Relaxed structures from a DFT study of Cl2 adsorbed on bare RuAl(110)

They can include metastable forms and reference structures, such as a clean host or a free molecule. Learned potentials proposed many of the starting structures, and made any amorphous part.

A slab (Al32Cl2Ru32), relaxed in r2SCAN+rVV10 with the first 32 atoms held:
66
Lattice="11.9071 0 0 -5.9535 8.4196 0 0 0 23" pbc="T T F"
Al 1.488 0 5
Al 4.465 0 5
Al 7.442 0 5
Al 10.419 0 5
Ru 0 2.105 5
Ru 2.977 2.105 5
Ru 5.954 2.105 5
Ru 8.93 2.105 5
Al -1.488 4.21 5
Al 1.488 4.21 5
Al 4.465 4.21 5
Al 7.442 4.21 5
Ru -2.977 6.315 5
Ru 0 6.315 5
Ru 2.977 6.315 5
Ru 5.954 6.315 5
Ru 0 0 7.105
Ru 2.977 0 7.105
Ru 5.954 0 7.105
Ru 8.93 0 7.105
Al -1.488 2.105 7.105
Al 1.488 2.105 7.105
Al 4.465 2.105 7.105
Al 7.442 2.105 7.105
Ru -2.977 4.21 7.105
Ru 0 4.21 7.105
Ru 2.977 4.21 7.105
Ru 5.954 4.21 7.105
Al -4.465 6.315 7.105
Al -1.488 6.315 7.105
Al 1.488 6.315 7.105
Al 4.465 6.315 7.105
Al 1.503 0.006 9.187
Al 10.424 0.003 9.179
Ru 0 2.105 9.195
Ru 2.982 2.11 9.202
Ru 5.954 2.105 9.216
Ru 8.926 2.101 9.202
Al -1.502 4.205 9.188
Al 1.483 4.207 9.179
Al 4.478 4.218 9.183
Al 7.444 4.218 9.226
Ru -2.977 6.315 9.186
Ru 0.003 6.311 9.184
Ru 2.977 6.315 9.187
Ru 5.951 6.319 9.184
Al -1.491 8.412 9.226
Al 1.477 8.412 9.184
Al -1.51 6.252 11.242
Al -4.444 6.379 11.242
Ru 0.013 0.021 11.269
Al 7.448 1.99 11.27
Al 1.504 2.13 11.296
Al 10.404 2.083 11.295
Al 4.46 2.222 11.27
Ru -0.012 4.191 11.27
Ru 2.974 4.272 11.261
Ru 5.969 4.275 11.347
Al 1.446 6.302 11.282
Al 4.508 6.33 11.281
Ru -0.015 8.357 11.346
Ru 2.981 8.36 11.261
Ru 8.907 4.223 11.355
Ru -2.953 8.409 11.355
Cl 4.529 0.8 13.174
Cl 7.379 3.411 13.174

A slab (Al32Cl2Ru32), relaxed in r2SCAN+rVV10 with the first 32 atoms held:
66
Lattice="11.9071 0 0 -5.9535 8.4196 0 0 0 23" pbc="T T F"
Al 1.488 0 5
Al 4.465 0 5
Al 7.442 0 5
Al 10.419 0 5
Ru 0 2.105 5
Ru 2.977 2.105 5
Ru 5.954 2.105 5
Ru 8.93 2.105 5
Al -1.488 4.21 5
Al 1.488 4.21 5
Al 4.465 4.21 5
Al 7.442 4.21 5
Ru -2.977 6.315 5
Ru 0 6.315 5
Ru 2.977 6.315 5
Ru 5.954 6.315 5
Ru 0 0 7.105
Ru 2.977 0 7.105
Ru 5.954 0 7.105
Ru 8.93 0 7.105
Al -1.488 2.105 7.105
Al 1.488 2.105 7.105
Al 4.465 2.105 7.105
Al 7.442 2.105 7.105
Ru -2.977 4.21 7.105
Ru 0 4.21 7.105
Ru 2.977 4.21 7.105
Ru 5.954 4.21 7.105
Al -4.465 6.315 7.105
Al -1.488 6.315 7.105
Al 1.488 6.315 7.105
Al 4.465 6.315 7.105
Al 1.493 0.001 9.181
Al 7.437 -0.001 9.18
Al 10.42 0.003 9.187
Ru 0 2.106 9.193
Ru 2.979 2.105 9.199
Ru 5.952 2.103 9.199
Ru 8.93 2.103 9.193
Al -1.49 4.206 9.187
Al 1.493 4.21 9.179
Al 4.467 4.22 9.236
Al 7.438 4.208 9.18
Ru -2.98 6.317 9.189
Ru 0.001 6.317 9.188
Ru 2.976 6.312 9.189
Ru 5.957 6.313 9.19
Al -1.49 8.409 9.239
Al 4.465 2.099 11.231
Al -1.49 6.238 11.236
Al 4.466 6.386 11.239
Ru 0.034 0.004 11.273
Ru 8.896 0.005 11.271
Al -1.488 2.104 11.296
Al 1.498 2.102 11.279
Al 7.432 2.102 11.279
Ru 0.034 4.204 11.27
Ru 8.897 4.203 11.272
Al 1.49 6.313 11.276
Al 7.441 6.313 11.278
Ru 2.979 4.234 11.38
Ru 5.954 4.231 11.379
Ru -2.975 8.396 11.388
Ru -0.004 8.393 11.388
Cl 4.466 0.375 13.248
Cl 4.464 3.726 13.223

A slab (Al32Cl2Ru32), relaxed in r2SCAN+rVV10 with the first 32 atoms held:
66
Lattice="11.9071 0 0 -5.9535 8.4196 0 0 0 23" pbc="T T F"
Al 1.488 0 5
Al 4.465 0 5
Al 7.442 0 5
Al 10.419 0 5
Ru 0 2.105 5
Ru 2.977 2.105 5
Ru 5.954 2.105 5
Ru 8.93 2.105 5
Al -1.488 4.21 5
Al 1.488 4.21 5
Al 4.465 4.21 5
Al 7.442 4.21 5
Ru -2.977 6.315 5
Ru 0 6.315 5
Ru 2.977 6.315 5
Ru 5.954 6.315 5
Ru 0 0 7.105
Ru 2.977 0 7.105
Ru 5.954 0 7.105
Ru 8.93 0 7.105
Al -1.488 2.105 7.105
Al 1.488 2.105 7.105
Al 4.465 2.105 7.105
Al 7.442 2.105 7.105
Ru -2.977 4.21 7.105
Ru 0 4.21 7.105
Ru 2.977 4.21 7.105
Ru 5.954 4.21 7.105
Al -4.465 6.315 7.105
Al -1.488 6.315 7.105
Al 1.488 6.315 7.105
Al 4.465 6.315 7.105
Al 1.501 0.012 9.231
Al 10.428 0.006 9.199
Ru -0.001 2.104 9.19
Ru 2.988 2.101 9.201
Ru 5.951 2.097 9.194
Ru 8.927 2.102 9.19
Al -1.488 4.208 9.176
Al 1.488 4.212 9.177
Al 4.468 4.216 9.174
Al 7.439 4.205 9.175
Ru -2.988 6.319 9.201
Ru 0.001 6.316 9.19
Ru 2.98 6.319 9.19
Ru 5.956 6.323 9.194
Al -1.501 8.408 9.232
Al 1.48 8.415 9.198
Al 1.502 2.161 11.247
Al -1.502 6.261 11.246
Ru 0.045 0.034 11.332
Ru 8.929 0 11.271
Al 7.431 2.073 11.276
Al 10.442 2.07 11.297
Al 4.447 2.175 11.268
Ru -0.001 4.21 11.268
Ru 5.952 4.21 11.264
Ru 8.928 4.158 11.267
Ru 2.982 4.262 11.267
Al 7.46 6.242 11.269
Al 1.466 6.347 11.297
Al 4.477 6.351 11.276
Ru -0.041 8.386 11.333
Ru 2.975 0.001 11.483
Cl 4.579 0.807 13.238
Cl -4.579 7.604 13.238

A slab (Al32Cl2Ru32), relaxed in rev-vdW-DF2 with the first 32 atoms held:
66
Lattice="11.9714 0 0 -5.9857 8.465 0 0 0 23.1242" pbc="T T F"
Al 1.496 0 5.027
Al 4.489 0 5.027
Al 7.482 0 5.027
Al 10.475 0 5.027
Ru 0 2.116 5.027
Ru 2.993 2.116 5.027
Ru 5.986 2.116 5.027
Ru 8.978 2.116 5.027
Al -1.496 4.233 5.027
Al 1.496 4.233 5.027
Al 4.489 4.233 5.027
Al 7.482 4.233 5.027
Ru -2.993 6.349 5.027
Ru 0 6.349 5.027
Ru 2.993 6.349 5.027
Ru 5.986 6.349 5.027
Ru 0 0 7.143
Ru 2.993 0 7.143
Ru 5.986 0 7.143
Ru 8.978 0 7.143
Al -1.496 2.116 7.143
Al 1.496 2.116 7.143
Al 4.489 2.116 7.143
Al 7.482 2.116 7.143
Ru -2.993 4.233 7.143
Ru 0 4.233 7.143
Ru 2.993 4.233 7.143
Ru 5.986 4.233 7.143
Al -4.489 6.349 7.143
Al -1.496 6.349 7.143
Al 1.496 6.349 7.143
Al 4.489 6.349 7.143
Al 1.513 0.004 9.235
Al 10.479 0.004 9.221
Ru 0 2.117 9.246
Ru 2.998 2.12 9.25
Ru 8.973 2.114 9.249
Al -1.513 4.229 9.235
Al 1.492 4.229 9.221
Al 4.504 4.242 9.231
Ru -2.993 6.349 9.234
Ru 0.005 6.345 9.235
Ru 2.993 6.349 9.237
Ru 5.981 6.354 9.235
Al 1.483 8.457 9.231
Ru 5.986 2.117 9.262
Al 7.483 4.242 9.267
Al -1.497 8.456 9.266
Ru 0.006 0.027 11.31
Al 7.484 1.99 11.347
Al 4.488 2.244 11.348
Ru -0.005 4.208 11.31
Ru 2.984 4.292 11.303
Al -1.517 6.276 11.325
Al -4.469 6.424 11.325
Ru 3.004 8.409 11.304
Al 1.518 2.134 11.384
Al 10.454 2.102 11.383
Ru 8.944 4.246 11.395
Ru 6.012 4.298 11.392
Al 1.454 6.342 11.374
Al 4.532 6.359 11.374
Ru -0.026 8.402 11.391
Ru -2.958 8.454 11.396
Cl 4.55 0.773 13.252
Cl 7.422 3.461 13.252

A slab (Al32Cl2Ru32), relaxed in vdW-DF2 with the first 32 atoms held:
66
Lattice="12.2309 0 0 -6.1155 8.6486 0 0 0 23.6256" pbc="T T F"
Al 1.528 0 5.136
Al 4.586 0 5.136
Al 7.644 0 5.136
Al 10.702 0 5.136
Ru 0 2.162 5.136
Ru 3.058 2.162 5.136
Ru 6.116 2.162 5.136
Ru 9.173 2.162 5.136
Al -1.529 4.324 5.136
Al 1.529 4.324 5.136
Al 4.586 4.324 5.136
Al 7.644 4.324 5.136
Ru -3.058 6.487 5.136
Ru 0 6.487 5.136
Ru 3.058 6.487 5.136
Ru 6.116 6.487 5.136
Ru 0 0 7.298
Ru 3.058 0 7.298
Ru 6.116 0 7.298
Ru 9.173 0 7.298
Al -1.528 2.162 7.298
Al 1.529 2.162 7.298
Al 4.586 2.162 7.298
Al 7.644 2.162 7.298
Ru -3.058 4.324 7.298
Ru 0 4.324 7.298
Ru 3.058 4.324 7.298
Ru 6.116 4.324 7.298
Al -4.586 6.487 7.298
Al -1.528 6.487 7.298
Al 1.529 6.487 7.298
Al 4.586 6.487 7.298
Al 1.546 0.002 9.436
Al 10.707 0.006 9.411
Ru 0 2.163 9.435
Al -1.546 4.324 9.437
Al 1.523 4.319 9.411
Al 4.604 4.338 9.436
Ru -3.058 6.487 9.427
Ru 0.006 6.481 9.428
Ru 3.058 6.487 9.43
Ru 6.11 6.492 9.428
Al 1.513 8.636 9.436
Ru 3.066 2.163 9.456
Ru 6.116 2.163 9.486
Ru 9.165 2.162 9.456
Al 7.645 4.336 9.454
Al -1.529 8.637 9.454
Ru -0.017 0.031 11.559
Al 7.66 1.974 11.602
Al 1.544 2.157 11.61
Al 10.687 2.17 11.609
Al 4.571 2.352 11.602
Ru 0.018 4.296 11.56
Ru 3.012 4.4 11.552
Ru 6.163 4.413 11.625
Ru 9.132 4.36 11.621
Al -1.547 6.392 11.559
Al 1.478 6.51 11.611
Al 4.639 6.467 11.611
Al -4.568 6.583 11.558
Ru -3.017 8.615 11.621
Ru -0.048 8.563 11.624
Ru 3.105 8.576 11.553
Cl 4.645 0.965 13.578
Cl 7.587 3.361 13.578

A slab (Al32Cl2Ru32), relaxed in RPBE with the first 32 atoms held:
66
Lattice="12.0857 0 0 -6.0428 8.5458 0 0 0 23.345" pbc="T T F"
Al 1.51 0 5.075
Al 4.532 0 5.075
Al 7.554 0 5.075
Al 10.575 0 5.075
Ru 0 2.137 5.075
Ru 3.022 2.137 5.075
Ru 6.043 2.137 5.075
Ru 9.064 2.137 5.075
Al -1.51 4.273 5.075
Al 1.51 4.273 5.075
Al 4.532 4.273 5.075
Al 7.554 4.273 5.075
Ru -3.022 6.41 5.075
Ru 0 6.41 5.075
Ru 3.022 6.41 5.075
Ru 6.043 6.41 5.075
Ru 0 0 7.212
Ru 3.022 0 7.212
Ru 6.043 0 7.212
Ru 9.064 0 7.212
Al -1.51 2.137 7.212
Al 1.51 2.137 7.212
Al 4.532 2.137 7.212
Al 7.554 2.137 7.212
Ru -3.022 4.273 7.212
Ru 0 4.273 7.212
Ru 3.022 4.273 7.212
Ru 6.043 4.273 7.212
Al -4.532 6.41 7.212
Al -1.51 6.41 7.212
Al 1.51 6.41 7.212
Al 4.532 6.41 7.212
Al 1.526 0.005 9.329
Al 10.579 0.004 9.313
Ru 0 2.137 9.327
Ru 3.028 2.14 9.334
Ru 6.043 2.137 9.348
Ru 9.058 2.134 9.334
Al -1.526 4.269 9.329
Al 1.506 4.27 9.313
Al 4.547 4.282 9.327
Ru -3.021 6.41 9.316
Ru 0.003 6.406 9.316
Ru 3.022 6.41 9.319
Ru 6.04 6.414 9.315
Al 1.497 8.537 9.328
Al 7.555 4.283 9.358
Al -1.512 8.537 9.358
Ru -0.001 0.025 11.425
Al 7.555 2.016 11.446
Al 4.531 2.259 11.447
Ru 0.002 4.251 11.426
Ru 3.007 4.328 11.419
Al -1.529 6.336 11.408
Al 1.472 6.411 11.449
Al 4.572 6.411 11.449
Al -4.514 6.485 11.407
Ru 3.037 8.494 11.42
Al 1.529 2.146 11.462
Al 10.558 2.13 11.461
Ru 6.077 4.335 11.508
Ru 9.027 4.29 11.508
Ru -2.984 8.531 11.508
Ru -0.033 8.486 11.507
Cl 4.584 0.799 13.402
Cl 7.502 3.476 13.401
